Relaxed point defects in Ag2In2GeSe6 (Cc)

Each is one defect in a periodic cell, named by the atoms that it adds and removes. Nearby atoms may have rearranged, and its site needn't be the most stable one. Unless it was free, the lattice is the bulk crystal's, which may come from another functional.

In in place of one Se atom (Ag12Ge6In13Se35, charge +2, atomic moments summing to 0.7 μB), loosely relaxed in r2SCAN+rVV10:
66
Lattice="4.2605 0 -11.9697 -12.7573 0 0.0194 -6.3786 11.2721 0.0097" pbc="T T T"
In -10.653 4.21 -11.893
Ag -2.309 4.459 -11.945
Se -6.319 9.522 -11.382
Se -6.23 1.878 -11.311
Se 0.033 5.711 -11.34
Se -10.343 9.212 -10.782
Se 2.303 1.938 -10.606
Se -4.08 5.849 -10.401
Ag -0.269 1.373 -10.289
Ag -12.926 8.769 -10.261
Ag -6.72 5.285 -9.896
Ge -5.61 2.056 -9.037
Ge -12.497 5.566 -9
Ge -6.217 9.434 -9.042
Se -3.945 9.729 -8.469
Se -10.23 5.597 -8.446
In -9.654 3.005 -8.333
Se -0.701 3.513 -8.34
In -3.203 7.243 -8.321
Se -7.396 7.524 -8.349
In -9.774 9.979 -8.324
In -3.533 3.741 -8.232
Se -12.323 11.093 -8.237
Se -7.443 11.237 -8.127
Se -7.116 3.525 -7.932
Se -13.399 7.467 -7.949
Se -4.106 6.029 -6.129
Se -10.389 1.958 -6.035
Ag -10.618 6.509 -5.892
In -6.511 7.157 -5.897
Se -10.247 9.106 -5.889
Ag -4.308 10.623 -5.923
In 0.083 3.159 -5.771
In -12.338 10.681 -5.587
Se -14.664 9.462 -5.504
Se -2.12 1.748 -5.409
Ag -4.121 3.497 -5.34
Se -8.275 5.351 -5.318
Se -6.054 1.811 -4.504
Se -12.584 5.441 -4.493
Se -6.146 9.342 -4.518
Ag -8.673 2.106 -3.969
Ag -2.445 5.755 -4.042
Ag -8.695 9.588 -3.836
Ge -14.607 9.475 -3.16
Ge -1.89 1.917 -3.051
Ge -8.222 5.676 -3.001
Se -12.356 1.852 -2.553
Se -12.325 9.514 -2.597
Se -5.969 5.687 -2.395
Se -15.936 11.251 -2.416
Se -3.199 3.731 -2.347
In -11.659 4.396 -2.255
Se -9.58 7.466 -2.342
In -5.261 8.233 -2.308
In -5.304 0.806 -2.204
Se -15.486 7.573 -2.096
Se -2.789 0.079 -1.918
Se -9.13 3.794 -1.924
Ag -12.658 8.053 -0.238
Ag -12.816 0.695 -0.06
Se -6.401 1.798 -0.074
Se -12.599 5.443 -0.064
Se -6.229 9.316 -0.119
In -8.568 0.259 -0.013
In -8.517 8.025 -0.017

In in place of one Se atom (Ag12Ge6In13Se35, charge -2, atomic moments summing to 0.5 μB), loosely relaxed in r2SCAN+rVV10:
66
Lattice="4.2605 0 -11.9697 -12.7573 0 0.0194 -6.3786 11.2721 0.0097" pbc="T T T"
In -10.622 4.203 -11.883
Ag -2.14 4.298 -11.865
In -4.193 8.037 -11.922
Ag -8.558 8.214 -11.878
In -4.14 0.471 -11.82
Se -6.274 1.949 -11.388
Se 0.113 5.746 -11.3
Se -6.232 9.533 -11.284
Se 2.333 1.953 -10.554
Se -3.968 5.815 -10.543
Se -10.432 9.471 -10.469
Ag -6.575 5.409 -10.104
Ag -0.247 1.615 -9.906
Ag -13.041 9.259 -9.852
Ge -6.109 1.762 -9.065
Ge -12.444 5.518 -8.958
Ge -6.055 9.295 -8.97
Se -3.8 1.769 -8.611
Se -10.182 5.482 -8.39
Se -3.807 9.414 -8.369
Se -7.43 0.047 -8.254
In -9.469 2.886 -8.261
In -3.102 6.882 -8.29
Se -7.334 7.449 -8.316
Se -0.985 3.718 -8.246
In -9.55 10.473 -8.201
Se -6.988 3.724 -8.086
Se -13.324 7.429 -7.901
Se -7.014 11.148 -7.9
Ag -4.284 2.752 -6.159
Se -4.068 5.615 -6.23
Se -10.513 9.464 -6.059
Se -10.316 1.947 -5.96
Ag -10.648 6.858 -6.045
In 0.138 3.226 -5.885
In -6.281 7.022 -5.938
Ag -4.157 10.555 -5.841
In -6.103 0.242 -5.683
Se -1.949 1.721 -5.358
Se -14.509 9.52 -5.368
Se -8.351 5.522 -5.313
Se -12.491 5.51 -4.554
Se -6.129 9.252 -4.563
In -6.199 3.147 -4.323
Ag -2.376 5.875 -4.23
Ag -8.76 9.784 -4.126
Ag -8.667 1.997 -3.71
Ge -14.516 9.467 -3.059
Ge -1.907 1.93 -3.02
Ge -8.26 5.764 -2.972
In -5.506 0.842 -2.564
Se -12.379 1.912 -2.452
Se -3.077 3.853 -2.373
Se -9.46 7.647 -2.359
In -11.753 4.471 -2.269
Se -6.002 5.67 -2.329
In -5.249 8.242 -2.305
Se -12.34 9.416 -2.264
Se -15.887 11.196 -2.207
Se -15.506 7.526 -2.139
Se -2.858 0.077 -2.006
Se -9.221 3.921 -1.868
Se -12.634 5.572 -0.072
Se -6.146 9.285 -0.068
Ag -12.846 0.628 -0.028
Se -6.137 1.714 -0.008

In in place of one Ag atom (Ag11Ge6In13Se36, charge +2), loosely relaxed in r2SCAN+rVV10:
66
Lattice="4.2605 0 -11.9697 -12.7573 0 0.0194 -6.3786 11.2721 0.0097" pbc="T T T"
Ag -2.14 4.446 -11.957
In -4.173 0.395 -11.91
In -10.588 4.308 -11.944
In -4.28 7.991 -11.898
Se -6.313 1.901 -11.317
Se 0.123 5.777 -11.332
Se -6.252 9.573 -11.309
Se 2.373 2.002 -10.567
Se -3.992 5.782 -10.538
Se -10.382 9.468 -10.509
Ag -0.305 1.523 -10.037
Ag -6.576 5.41 -9.966
Ag -12.951 9.163 -9.867
Ge -6.082 1.745 -8.95
Ge -12.439 5.532 -8.997
Ge -6.072 9.298 -8.987
Se -3.804 1.821 -8.503
Se -10.167 5.586 -8.462
Se -3.803 9.36 -8.453
Se -0.914 3.662 -8.372
In -3.146 6.811 -8.263
Se -7.368 7.479 -8.321
In -9.509 10.53 -8.261
Se -13.771 11.233 -8.253
In -9.478 3.06 -8.21
Se -6.954 3.676 -7.956
Se -13.366 7.393 -7.908
Se -6.988 11.182 -7.928
Se -10.429 1.942 -6.062
Se -4.069 5.725 -6.075
Se -10.441 9.45 -6.07
Ag -4.232 3.081 -6.043
In 0.066 3.29 -5.965
Ag -10.634 6.807 -5.99
Ag -4.234 10.577 -6.009
In -6.343 7.043 -5.923
In -12.697 10.772 -5.85
Se -1.974 1.748 -5.375
Se -8.369 5.502 -5.327
Se -14.747 9.247 -5.317
Se -6.152 9.312 -4.579
Se -6.088 1.762 -4.55
Se -12.521 5.497 -4.535
Ag -8.695 2.155 -4.05
Ag -2.369 5.937 -4.03
Ag -8.755 9.632 -4.026
Ge -1.886 1.994 -3.07
Ge -8.202 5.73 -3.008
Ge -14.577 9.491 -3.003
Se -12.369 1.901 -2.402
Se -3.139 3.817 -2.362
Se -5.954 5.738 -2.395
In -5.253 8.278 -2.37
Se -12.314 9.439 -2.427
Se -9.467 0.064 -2.336
In -5.299 0.719 -2.275
In -11.603 4.55 -2.272
Se -9.508 7.55 -2.331
Se -2.722 0.087 -1.981
Se -9.117 3.818 -1.976
Se -15.516 7.622 -1.94
In -12.869 0.705 -0.082
Se -6.223 1.816 -0.095
Se -12.546 5.549 -0.058
Ag -12.75 8.186 0.005
Se -6.171 9.355 -0.045

In in place of one Ag atom (Ag11Ge6In13Se36, charge +1, atomic moments summing to 0.7 μB), relaxed in r2SCAN+rVV10:
66
Lattice="4.2605 0 -11.9697 -12.7573 0 0.0194 -6.3786 11.2721 0.0097" pbc="T T T"
In -4.168 0.443 -11.902
In -10.607 4.335 -11.904
In -4.251 7.91 -11.897
Se -6.223 2.017 -11.326
Se 0.096 5.81 -11.322
Se -6.196 9.545 -11.32
Se 2.311 2.109 -10.496
Se -4.022 5.704 -10.512
Se -10.372 9.495 -10.52
Ag -0.301 1.594 -10.001
Ag -6.619 5.364 -9.969
Ag -12.952 9.115 -9.926
Ge -6.088 1.766 -8.982
Ge -12.463 5.554 -8.983
Ge -6.063 9.299 -8.996
Se -3.814 1.826 -8.469
Se -10.192 5.649 -8.442
Se -3.806 9.342 -8.419
Se -0.968 3.713 -8.324
In -3.156 6.784 -8.272
Se -7.356 7.475 -8.329
In -9.511 10.541 -8.265
Se -13.738 11.21 -8.304
In -9.53 3.112 -8.197
Se -6.988 3.661 -7.933
Se -13.393 7.415 -7.904
Se -6.988 11.185 -7.945
Se -4.074 5.705 -6.078
Se -10.437 9.476 -6.066
Se -10.452 1.962 -6.047
Ag -4.249 3.072 -6.028
Ag -10.642 6.837 -5.984
Ag -4.252 10.592 -5.989
In 0.043 3.305 -5.925
In -6.339 7.032 -5.936
In -12.704 10.794 -5.886
Se -1.988 1.755 -5.358
Se -8.382 5.511 -5.35
Se -14.749 9.276 -5.317
Se -6.118 1.771 -4.555
Se -6.124 9.26 -4.551
Se -12.524 5.547 -4.549
Ag -2.372 5.934 -4.056
Ag -8.72 2.15 -4.035
Ag -8.725 9.643 -4.031
Ge -1.84 2 -3.048
Ge -8.194 5.712 -3.032
Ge -14.567 9.497 -2.999
Se -12.312 1.962 -2.458
Se -5.933 5.596 -2.475
In -5.244 8.132 -2.363
Se -12.303 9.444 -2.425
Se -9.471 0.05 -2.318
In -5.275 0.727 -2.297
Se -3.102 3.823 -2.344
In -11.637 4.572 -2.283
Se -9.482 7.539 -2.345
Se -2.719 0.087 -1.996
Se -9.141 3.835 -1.984
Se -15.474 7.595 -1.963
Se -6.19 1.813 -0.103
Se -12.559 5.581 -0.06
Se -6.146 9.128 -0.083
In -12.853 0.641 -0.044
Ag -6.404 4.445 0
Ag -12.73 8.217 0.018
